Relaxed surfaces of CoSbS (P213)

Miller indices refer to the conventional cell with roughly a = 5.8 Å. A slab's termination, or an adsorbate's site, needn't be the most stable one. Unless it was free, the lattice is the bulk crystal's, which may come from another functional.

A (221) slab (48 Co, 48 S and 48 Sb atoms), relaxed in r2SCAN+rVV10 with the first 54 atoms held:
144
Lattice="12.9902 0 0 -5.1961 15.5882 0 0 0 25.9243" pbc="T T F"
Sb 11.361 3.787 11.013
S 0.982 5.767 11.038
Sb 8.763 11.581 11.013
S -1.616 13.561 11.038
Co 8.957 3.137 11.241
Co 6.359 10.931 11.241
Co 7.84 6.943 11.444
Co 5.242 14.737 11.444
Sb 4.227 0.344 11.521
S 6.812 2.271 11.487
Sb 1.629 8.138 11.521
S 4.214 10.065 11.487
S 12.04 0.739 12.007
Sb 1.608 2.701 12.012
S 9.442 8.533 12.007
Sb -0.99 10.495 12.012
Co 6.631 0.045 12.141
Co 4.033 7.84 12.141
Co 5.151 3.73 12.209
Co 2.553 11.524 12.209
S 8.744 5.08 12.503
Sb -1.608 7.024 12.489
S 6.146 12.874 12.503
Sb -4.206 14.818 12.489
Sb 3.567 5.519 12.949
Sb 0.969 13.313 12.949
S 6.178 7.499 12.975
S 3.58 15.293 12.975
Co 1.163 4.869 13.177
Co -1.435 12.663 13.177
Co 2.643 0.881 13.38
S -0.982 4.003 13.423
Co 0.045 8.675 13.38
S -3.58 11.797 13.423
Sb 9.423 2.076 13.457
Sb 6.825 9.87 13.457
S 4.246 2.471 13.943
Sb 6.804 4.433 13.949
S 1.648 10.265 13.943
Sb 4.206 12.227 13.949
Co 11.828 1.777 14.078
Co 10.347 5.462 14.145
Co 9.229 9.572 14.078
Co 7.749 13.256 14.145
Sb 6.186 0.962 14.425
S 0.95 6.812 14.439
Sb 3.588 8.756 14.425
S -1.648 14.606 14.439
S 0.982 1.437 14.911
Sb 8.763 7.251 14.886
S -1.616 9.231 14.911
Sb 6.165 15.045 14.886
Co 6.359 6.601 15.114
Co 3.761 14.395 15.114
Sb -4.802 15.213 7.197
S 2.868 2.343 7.404
Sb 4.115 4.614 7.505
Sb 1.723 12.869 7.544
S 6.469 6.429 7.573
S 4.175 14.271 7.591
Co 5.878 15.582 7.904
S -0.72 5.21 8.003
Sb 2.392 7.353 8.026
Sb -0.434 15.02 7.974
S 9.452 9.296 8.063
Co 7.86 7.956 8.171
Co 6.513 4.36 8.324
S -3.74 12.641 8.277
Sb -1.424 11.42 8.411
Co 4.073 12.242 8.351
Co 2.364 15.424 8.418
Co 5.04 7.841 8.482
S 11.4 1.953 8.647
Co 10.606 4.048 8.637
Sb 1.131 3.665 8.758
Co 8.066 10.673 8.838
Sb 6.091 1.956 8.945
Sb 3.552 9.891 8.974
S 8.506 4.083 9.129
S 6.121 11.822 9.077
Co 3.659 1.399 9.295
S 1.55 0.419 9.432
Co 1.158 9.199 9.42
Sb 9.361 6.482 9.478
S -0.833 8.379 9.504
Co 2.764 5.267 9.576
Co 0.088 13.033 9.589
Sb 6.806 14.15 9.681
Sb 9.383 0.913 9.972
Co -1.122 6.132 10.09
Sb 6.751 8.776 10.092
Co -2.577 9.8 10.076
S 4.261 6.776 10.186
S 1.623 14.533 10.232
Co -0.006 2.022 10.27
Co -3.769 13.866 10.253
S 3.562 3.36 10.601
Sb 6.195 5.277 10.587
S 0.955 11.143 10.562
Sb 3.604 13.068 10.599
Co 7.839 2.63 15.261
Co 5.259 10.419 15.283
Sb 1.66 3.83 15.396
S 4.245 5.701 15.392
Sb -0.892 11.591 15.352
S 1.646 13.515 15.386
S 9.393 4.163 15.824
Sb -1.027 6.24 15.935
S 6.806 11.96 15.871
Co 4.062 3.47 15.999
Co 1.497 11.264 16.002
Sb -3.636 13.967 15.983
Co 2.575 7.17 16.075
Co -0.02 14.963 16.073
Sb 11.448 2.713 16.282
S 8.624 0.804 16.382
S 6.012 8.54 16.365
Sb 8.784 10.395 16.439
S 6.217 3.094 16.723
S 3.667 10.929 16.762
Co 1.144 0.703 17.003
Sb 3.603 1.16 17.031
Co 8.032 7.87 17.041
Co -1.433 8.501 16.983
Co 6.554 13.919 16.978
Sb 1.037 8.956 17.051
Co 0.006 4.371 17.221
Co -2.465 12.08 17.155
Sb 6.781 5.59 17.536
Sb 4.197 13.474 17.453
Co 10.43 0.958 17.57
Co 9.312 5.448 17.603
S -0.922 13.564 17.661
S 1.675 5.844 17.755
Sb 6.431 0.542 17.869
Sb 3.894 8.222 17.886
S 12.304 0.06 18.062
S 9.842 7.521 18.053
S -1.531 10.428 18.228
S 1.048 2.653 18.255
Sb 3.282 3.932 18.336
Sb 0.736 11.7 18.33
S 11.266 4.796 18.686
Sb 9.618 2.994 18.872

A (221) slab (24 Co, 24 S and 24 Sb atoms), relaxed in r2SCAN+rVV10 with the first 27 atoms held:
72
Lattice="8.2157 0 0 4.1078 12.3235 0 0 0 25.6966" pbc="T T F"
Sb 4.108 5.129 10.785
S 3.055 8.233 10.811
Co 3.964 2.643 11.013
Co 8.216 2.786 11.216
S 4.108 0.334 11.259
Sb 9.226 9.596 11.293
S 7.214 4.809 11.779
Sb 6.162 7.857 11.785
Co 10.27 11.783 11.913
Co 6.306 11.543 11.981
S 2.054 3.055 12.275
Sb 9.259 6.173 12.261
S 7.163 1.386 12.747
Sb 4.108 10.606 12.722
Co 3.964 8.12 12.949
Sb 5.118 2.75 13.229
S 4.108 5.811 13.195
Co 8.216 8.264 13.153
Sb 2.054 1.01 13.721
S 7.214 10.287 13.715
Co 6.162 4.936 13.85
Co 2.198 4.697 13.918
S 10.27 8.533 14.212
Sb 9.259 11.65 14.197
Sb 8.216 3.76 14.658
S 7.163 6.863 14.684
Co 8.072 1.273 14.886
S 8.382 1.498 7.276
Sb 4.826 11.149 7.335
S 6.51 5.078 7.839
Sb 10.198 9.897 7.828
Co 7.28 3.166 7.967
Co 2.075 0.869 8.112
S 3.331 5.9 8.106
Co 6.651 0.298 8.197
Sb 5.113 7.68 8.258
Co 4.782 4.176 8.637
Sb 8.255 11.949 8.733
S 3.026 2.719 8.852
Co 8.083 9.475 9.199
Sb 9.145 4.094 9.321
S 8.271 7.325 9.308
Co 4.09 9.681 9.356
Sb 6.145 2.287 9.845
Co 6.349 6.122 9.866
Co 10.22 6.316 9.935
S 11.388 11.623 10
S 6.159 9.901 10.327
Sb 1.094 0.72 10.357
Co 4.074 1.417 15.041
Sb 5.115 8.261 15.162
S 4.133 11.312 15.163
S 3.13 3.394 15.608
Sb 10.241 6.495 15.697
Co 10.459 10.196 15.848
Co 6.201 10.427 15.774
Sb 5.161 4.841 16.048
S 5.995 1.544 16.164
S 3.076 0.025 16.508
Co 7.966 6.817 16.718
Sb 8.264 9.284 16.796
Co 4.113 6.857 17.01
Sb 1.01 1.509 17.179
S 8.26 4.606 17.199
Co 6.528 3.258 17.271
Co 2.186 3.672 17.494
S 3.231 8.898 17.515
Sb 9.779 11.723 17.676
S 6.127 7.258 17.997
Sb 5.558 9.788 18.114
S 3.245 5.371 18.546
Sb 4.454 3.232 18.724

A (310) slab (24 Co, 24 S and 24 Sb atoms), relaxed in r2SCAN+rVV10:
72
Lattice="5.8094 0 0 0 18.3708 0 0 0 25.3174" pbc="T T F"
Sb 3.826 0.775 7.191
Sb 5.62 4.121 7.524
S 0.866 17.884 7.722
Co 0.161 1.717 8.048
S 2.293 2.598 8.104
S 4.889 7.469 8.199
Sb 2.02 6.06 8.33
S 3.461 10.521 8.403
Co 2.946 8.443 8.524
Sb 3.806 13.823 8.622
Co 2.786 17.325 8.612
Sb 0.595 9.296 9.014
Co 5.215 11.601 9.051
S 1.177 12.678 9.068
Sb 5.117 16.917 9.398
Co 5.614 5.685 9.502
Co 0.148 14.455 9.777
S 2.237 15.545 9.871
S 5.048 1.88 9.971
Co 2.892 11.817 10.138
S 3.511 5.077 10.224
Co 2.985 2.824 10.268
Sb 2.136 0.491 10.381
Sb 0.693 3.729 10.823
Sb 3.631 8.251 10.827
Co 5.674 0.107 11.349
S 0.662 6.868 11.298
Sb 5.027 11.424 11.414
Co 0.087 9.096 11.465
S 2.178 10.108 11.683
S 5.034 14.717 11.758
Co 2.991 15.645 12.041
Co 2.772 6.29 12.115
Sb 2.151 13.3 12.117
S 3.592 17.904 12.193
Sb 0.721 16.52 12.646
Sb 3.625 2.77 12.671
S 0.687 1.386 13.124
Sb 5.055 5.99 13.2
Co 5.676 13 13.202
Co 0.087 3.644 13.276
S 2.13 4.573 13.559
S 5.083 9.181 13.634
Sb 2.122 7.866 13.903
Co 2.991 10.193 13.852
Co 2.769 0.811 13.968
S 3.567 12.421 14.019
Sb 0.726 11.038 14.491
Sb 3.597 15.56 14.494
Sb 5.041 0.427 14.936
Co 0.08 16.465 15.05
S 0.606 14.213 15.093
Co 5.797 7.472 15.18
S 2.143 17.41 15.346
S 5.141 3.745 15.446
Co 3.052 4.834 15.54
Co 2.709 13.604 15.815
Sb 2.212 2.372 15.919
S 4.081 6.612 16.25
Co 2.31 7.689 16.267
Sb 3.499 9.994 16.304
Co 5.691 1.965 16.705
Sb 0.901 5.466 16.695
Co 0.041 10.846 16.794
S 0.556 8.768 16.914
Sb 4.925 13.23 16.987
S 1.984 11.821 17.118
S 5.197 16.691 17.214
Co 3.066 17.572 17.269
S 3.77 1.405 17.595
Sb 2.715 15.168 17.794
Sb 0.921 0.144 18.126

A (301) slab (24 Co, 24 S and 24 Sb atoms), relaxed in r2SCAN+rVV10:
72
Lattice="5.8094 0 0 0 18.3708 0 0 0 25.2797" pbc="T T F"
S 1.892 17.357 7.398
Sb 0.018 5.411 7.512
S 1.014 9.415 7.637
Sb 0.713 2.044 7.85
Co 5.445 7.807 7.987
Sb 3.653 15.545 7.964
Co 2.844 0.754 8.372
Sb 2.242 12.252 8.402
Co 0.047 16.672 8.516
S 3.481 7.65 8.607
S 4.96 0.222 8.788
Co 2.87 9.796 8.767
S 2.021 4.749 9.072
Sb 5.205 10.473 9.358
Co 0.009 3.824 9.55
Co 0.031 12.92 9.469
S 0.834 14.923 9.529
Sb 3.545 2.79 9.661
Sb 0.662 7.379 10.1
Co 2.904 6.385 10.316
S 3.704 13.222 10.272
Sb 2.104 17.801 10.252
Co 2.868 15.378 10.372
S 4.981 5.54 10.887
S 2.268 10.08 10.88
Co 5.677 0.163 11.086
S 0.635 2.338 11.194
Sb 5.099 16.095 11.172
Co 0.125 9.282 11.5
Sb 3.657 8.242 11.844
Sb 0.821 12.846 11.782
S 3.599 0.46 12.035
Co 2.719 2.632 12.126
Co 3.072 11.851 12.061
Sb 2.085 5.044 12.253
S 2.237 15.577 12.616
S 5.141 11.061 12.663
Sb 4.99 3.223 13.027
Co 5.624 5.635 13.154
S 0.695 7.807 13.245
Co 0.168 14.787 13.218
Sb 0.752 0.025 13.436
Sb 3.726 13.792 13.498
Co 3.03 17.356 13.78
S 3.54 5.928 14.086
Sb 2.194 10.543 14.107
Co 2.772 8.104 14.194
S 2.077 2.727 14.393
S 5.173 16.558 14.399
Co 5.773 11.26 14.907
Co 0 1.881 14.964
Sb 5.009 8.837 15.028
S 0.799 13.416 15.008
Sb 3.567 0.888 15.18
Sb 0.64 5.477 15.619
Co 2.914 4.442 15.73
S 3.738 11.715 15.751
Co 2.936 13.718 15.811
Sb 2.3 16.165 15.922
S 4.926 3.518 16.208
S 2.055 8.045 16.492
Co 5.774 16.842 16.513
S 0.576 0.617 16.673
Co 2.952 9.966 16.763
Co 5.749 7.512 16.908
Sb 5.146 14.386 16.877
Co 2.541 0.459 17.292
Sb 0.748 11.092 17.316
Sb 3.618 6.223 17.43
S 3.919 17.223 17.643
Sb 2.923 2.856 17.768
S 4.797 9.281 17.881

A (111) slab (32 Co, 32 S and 32 Sb atoms), relaxed in r2SCAN+rVV10 with the first 40 atoms held:
96
Lattice="8.2157 0 0 0 14.23 0 0 0 27.6962" pbc="T T F"
Co 4.252 0.083 11.686
Co 2.054 3.392 11.686
Co 6.018 3.64 11.686
Co 0.144 7.198 11.686
Co 6.162 10.507 11.686
Co 1.91 10.755 11.686
Co 0 0 11.921
Co 4.108 7.115 11.921
Sb 0 4.743 12.144
Sb 4.108 11.858 12.144
S 6.162 0.029 13.013
S 1.052 1.764 13.013
S 5.109 5.322 13.013
S 2.054 7.144 13.013
S 5.16 8.879 13.013
S 1.001 12.437 13.013
Sb 3.097 0.583 13.848
Sb 6.162 2.391 13.848
Sb 3.064 4.141 13.848
Sb 7.205 7.698 13.848
Sb 2.054 9.506 13.848
Sb 7.172 11.256 13.848
S 0 4.743 14.649
S 4.108 11.858 14.649
Co 0.144 2.455 15.04
Co 6.162 5.763 15.04
Co 1.91 6.012 15.04
Co 4.252 9.57 15.04
Co 2.054 12.878 15.04
Co 6.018 13.127 15.04
Co 4.108 2.372 15.275
Co 0 9.487 15.275
Sb 0 0 15.498
Sb 4.108 7.115 15.498
S 5.109 0.578 16.367
S 2.054 2.401 16.367
S 5.16 4.136 16.367
S 1.001 7.693 16.367
S 6.162 9.516 16.367
S 1.052 11.251 16.367
Sb 3.539 9.753 7.197
Sb 6.289 11.197 7.216
Sb 2.147 4.035 7.333
S 4.078 7.002 7.946
S 0.001 14.224 7.982
Co 1.652 1.502 8.435
Co 4.296 4.834 8.439
Co 2.142 8.02 8.421
Co 5.709 8.655 8.37
Co 0.197 12.023 8.449
Co 6.223 0.797 8.494
Sb 4.143 2.28 8.625
Sb 0.035 9.464 8.623
Co 4.21 11.697 8.71
Co 0.174 4.648 8.806
S 6.217 4.783 9.582
S 1.06 6.48 9.639
S 2.113 11.899 9.587
S 5.142 13.58 9.679
S 0.97 2.964 9.796
S 5.076 10.09 9.809
Sb 6.165 7.151 10.431
Sb 2.053 0.021 10.456
Sb 3.115 5.33 10.505
Sb 3.016 8.854 10.544
Sb 7.215 12.443 10.513
Sb 7.135 1.741 10.558
S 4.099 2.368 11.231
S 8.209 9.483 11.231
Sb 7.204 2.923 17.224
Sb 2.142 4.801 17.214
Sb 7.148 6.565 17.219
Sb 3.086 10.072 17.182
Sb 6.162 11.899 17.195
Sb 3.025 13.677 17.202
S 4.18 7.172 18.036
S 8.188 14.189 18.062
Co 1.799 1.359 18.249
Co 4.379 4.766 18.29
Co 2.082 8.097 18.339
Co 5.976 8.493 18.299
Co 6.109 0.993 18.4
Co 0.132 11.864 18.405
Co 8.204 4.841 18.631
Co 4.054 11.905 18.569
Sb 3.981 2.403 19.039
Sb 8.171 9.385 19.049
S 1.48 6.241 19.354
S 0.867 2.889 19.624
S 6.22 4.635 19.587
S 5.1 10.134 19.645
S 5.195 13.544 19.633
S 2.087 11.775 19.659
Sb 6.732 2.251 20.448
Sb 2.43 9.392 20.5
Sb 6.942 11.88 20.46

A (301) slab (24 Co, 24 S and 24 Sb atoms), relaxed in r2SCAN+rVV10:
72
Lattice="5.8094 0 0 0 18.3708 0 0 0 25.3174" pbc="T T F"
Sb 0.874 1.876 7.152
Sb 1.98 12.138 7.515
Co 3.082 0.844 7.689
S 3.18 7.807 7.699
Co 2.804 9.863 8.001
S 5.053 0.142 8.1
S 2.128 4.645 8.193
Sb 5.216 10.495 8.386
Co 5.702 12.976 8.597
S 0.767 14.981 8.635
Sb 0.651 7.519 8.669
Co 0.209 3.68 8.828
Sb 3.654 2.82 8.981
Co 3.087 6.372 9.326
S 3.594 13.295 9.292
Sb 2.12 17.841 9.435
Co 2.726 15.398 9.638
S 5.119 5.55 9.852
S 2.261 10.098 10.031
Co 5.696 0.124 10.304
Sb 5.059 16.053 10.309
S 0.712 2.262 10.391
Co 0.182 9.259 10.478
Sb 3.72 8.236 10.868
Sb 0.743 12.865 10.856
Co 3.014 11.874 11.16
S 3.604 0.423 11.254
Co 2.807 2.612 11.339
Sb 2.205 5.059 11.256
S 5.104 11.037 11.734
S 2.195 15.612 11.782
Co 5.742 5.659 12.086
Sb 5.082 3.232 12.189
S 0.749 7.823 12.192
Co 0.097 14.787 12.34
Sb 0.747 0.007 12.658
Sb 3.651 13.771 12.66
Co 3.002 17.362 12.978
S 3.653 5.955 13.125
Sb 2.178 10.546 13.129
Co 2.838 8.119 13.231
S 5.1 16.537 13.536
S 2.199 2.742 13.583
Co 5.711 11.166 13.978
Sb 5.11 8.72 14.061
S 0.699 13.355 14.064
Co 0.11 1.904 14.157
Sb 0.815 5.542 14.45
Sb 3.648 0.914 14.461
Co 3.087 4.519 14.839
S 3.617 11.516 14.927
Co 2.792 13.654 15.013
Sb 2.155 16.096 15.009
S 5.166 3.68 15.286
S 2.215 8.229 15.465
Co 5.631 16.751 15.679
Sb 5.025 14.308 15.882
S 0.689 0.483 16.025
Co 0.182 7.406 15.991
Sb 0.749 10.959 16.337
Co 3.114 10.098 16.489
Sb 3.555 6.259 16.648
Co 2.797 0.802 16.721
S 3.672 17.168 16.682
Sb 2.311 3.283 16.931
S 5.032 9.133 17.124
S 2.148 13.637 17.217
Co 5.708 3.915 17.316
S 0.275 5.971 17.619
Co 0.178 12.934 17.629
Sb 4.885 1.64 17.802
Sb 3.778 11.903 18.166

A (311) slab (24 Co, 24 S and 24 Sb atoms), relaxed in r2SCAN+rVV10 with the first 28 atoms held:
72
Lattice="8.2157 0 0 4.1078 13.6242 0 0 0 24.3639" pbc="T T F"
S 2.054 1.827 10.218
Sb 4.108 4.345 10.643
Sb 5.118 0.934 10.672
Sb 5.151 7.746 10.672
Co 6.306 5.53 10.788
Co 3.964 12.342 10.788
Co 2.054 5.747 10.91
Co 8.216 12.299 11.033
S 7.214 3.414 11.115
S 8.216 6.827 11.072
S 7.163 10.226 11.115
Sb 10.27 9.269 11.533
S 10.27 11.736 11.969
Sb 8.216 0.629 12.395
Sb 9.259 4.03 12.423
Sb 5.118 10.842 12.423
Co 2.198 1.814 12.539
Co 8.072 8.627 12.539
Co 6.162 2.031 12.662
S 4.108 3.112 12.823
Co 4.108 8.583 12.785
S 3.055 6.51 12.867
S 7.214 13.322 12.867
Sb 6.162 5.553 13.285
S 6.162 8.02 13.721
Sb 8.216 10.538 14.146
Sb 5.151 0.315 14.175
Sb 9.226 7.127 14.175
Sb 4.011 11.867 6.975
Sb 0.39 1.107 7.053
Sb 5.676 7.983 7.079
Co 6.355 12.983 7.427
S 4.086 0.57 7.534
Co 7.611 6.206 7.513
S 3.159 4.088 7.611
S 7.094 10.973 7.673
Co 10.335 13.494 7.679
Sb 6.2 2.905 7.818
Co 4.234 6.035 7.879
S 6.092 5.532 8.66
Sb 9.219 4.62 8.777
Sb 9.246 11.478 8.848
Sb 8.242 8.131 8.855
Co 3.973 2.408 8.998
Co 10.486 9.249 9.091
Co 6.181 9.487 9.144
S 4.109 10.542 9.235
Co 8.179 2.323 9.314
S 3.098 7.158 9.369
S 7.212 0.314 9.523
Sb 6.183 13.007 9.831
Co 3.932 4.971 14.264
Co 10.411 11.701 14.325
Co 8.223 4.873 14.546
Co 6.185 11.932 14.482
S 7.154 2.871 14.637
S 3.217 9.601 14.612
S 4.134 12.947 14.599
Sb 2.052 1.917 15.093
S 2.024 4.365 15.412
Co 7.932 1.173 15.749
Co 6.371 7.792 15.84
Co 10.333 8.344 15.924
Sb 5.144 3.738 15.99
Sb 4.067 6.799 16.101
Sb 5.289 10.103 16.062
Co 4.189 1.195 16.22
S 7.129 5.707 16.339
S 8.259 9.042 16.308
S 7.38 12.831 16.363
Sb 9.746 11.832 16.733
S 6.218 0.698 17.04
